Relaxed structures from a DFT study of Sb on Zr's site in ZrN (Fm-3m)

They can include metastable forms and reference structures, such as a clean host or a free molecule. Learned potentials proposed many of the starting structures, and made any amorphous part.

A periodic cell (N64SbZr63), relaxed in PBEsol:
128
Lattice="0 9.1045 9.1045 9.1045 0 9.1045 9.1045 9.1045 0" pbc="T T T"
N 2.273 2.277 2.275
N 4.55 4.553 2.28
Zr 6.837 4.562 2.286
Zr 4.568 6.821 2.264
N 6.826 6.83 2.275
Zr 9.086 6.793 2.292
Zr 6.811 9.101 2.312
N 9.102 9.106 2.313
Zr 11.397 9.1 2.314
Zr 2.283 2.266 4.544
Zr 6.818 2.267 4.55
Zr 6.817 6.841 4.544
N 4.55 2.281 4.552
Zr 0.011 4.549 4.556
Zr 4.537 4.549 4.556
N 2.277 4.554 4.552
N 6.822 4.554 4.552
N 4.55 6.826 4.552
N 9.103 6.835 4.56
N 6.831 9.106 4.561
Zr 9.118 9.112 4.595
N 11.373 9.106 4.561
Zr 13.64 9.111 4.556
N 9.103 11.377 4.56
Zr 4.568 2.286 6.839
N 6.826 2.277 6.829
Zr 9.085 2.316 6.811
Zr 2.263 4.561 6.82
N 4.55 4.554 6.824
Zr 6.837 4.555 6.817
N 9.102 4.563 6.832
Zr 11.368 4.557 6.82
N 2.273 6.83 6.829
Zr 4.562 6.821 6.839
N 6.821 6.823 6.822
Zr 9.088 6.821 6.841
N 11.385 6.824 6.821
N 4.557 9.106 6.833
Zr 6.836 9.101 6.82
N 9.101 9.105 6.839
Zr 11.367 9.101 6.818
N 13.647 9.106 6.833
Zr 4.563 11.391 6.839
N 6.821 11.389 6.822
Zr 9.088 11.391 6.84
N 11.385 11.388 6.822
N 9.103 13.649 6.833
Zr 9.086 15.897 6.811
N 9.101 2.314 9.104
Zr 13.638 4.547 9.1
N 6.831 4.561 9.104
Zr 9.119 4.59 9.099
N 11.373 4.562 9.104
Zr 2.313 6.813 9.109
N 4.559 6.834 9.104
Zr 6.817 6.843 9.108
N 9.101 6.843 9.104
Zr 11.386 6.84 9.109
N 13.646 6.835 9.104
Zr 15.896 6.814 9.109
Sb 0.005 9.109 9.102
N 2.31 9.106 9.104
Zr 4.58 9.112 9.098
N 6.84 9.106 9.105
Zr 9.114 9.11 9.1
N 11.367 9.106 9.104
Zr 13.604 9.111 9.099
N 15.892 9.106 9.104
Zr 2.313 11.4 9.11
N 4.559 11.378 9.104
Zr 6.816 11.369 9.108
N 9.101 11.37 9.104
Zr 11.386 11.372 9.109
N 13.646 11.377 9.104
Zr 15.895 11.399 9.109
Zr 9.119 13.615 9.099
N 6.831 13.65 9.104
N 11.373 13.65 9.104
Zr 13.639 13.654 9.1
N 9.102 15.897 9.104
Zr 9.086 2.316 11.396
Zr 6.837 4.555 11.391
N 9.102 4.563 11.376
Zr 11.368 4.556 11.388
Zr 4.562 6.82 11.369
N 6.821 6.824 11.386
Zr 9.089 6.821 11.367
N 11.385 6.824 11.386
N 4.557 9.106 11.375
Zr 6.837 9.101 11.388
N 9.101 9.105 11.368
Zr 11.366 9.101 11.39
N 13.647 9.106 11.375
Zr 4.562 11.392 11.369
N 6.821 11.389 11.386
Zr 9.088 11.39 11.369
N 11.385 11.388 11.386
Zr 13.672 11.392 11.368
N 15.931 11.381 11.379
N 9.102 13.649 11.375
Zr 11.368 13.666 11.388
N 13.655 13.659 11.384
N 11.377 15.935 11.38
N 9.103 6.835 13.648
N 6.831 9.106 13.647
Zr 9.118 9.112 13.62
N 11.374 9.106 13.646
N 9.103 11.377 13.648
Zr 15.923 11.371 13.648
Zr 11.388 15.946 13.648
Zr 6.817 6.84 13.655
Zr 11.388 6.841 13.654
Zr 13.639 9.111 13.663
Zr 11.387 11.371 13.654
N 13.654 11.386 13.656
Zr 9.116 13.652 13.662
N 11.382 13.658 13.657
Zr 13.641 13.654 13.661
N 15.927 13.658 13.656
N 13.654 15.931 13.656
Zr 6.811 9.1 15.895
N 9.102 9.106 15.896
Zr 11.397 9.1 15.893
N 11.377 11.381 15.933
N 13.654 13.658 15.929
Zr 15.942 13.667 15.922
Zr 13.672 15.926 15.944
N 15.931 15.935 15.934
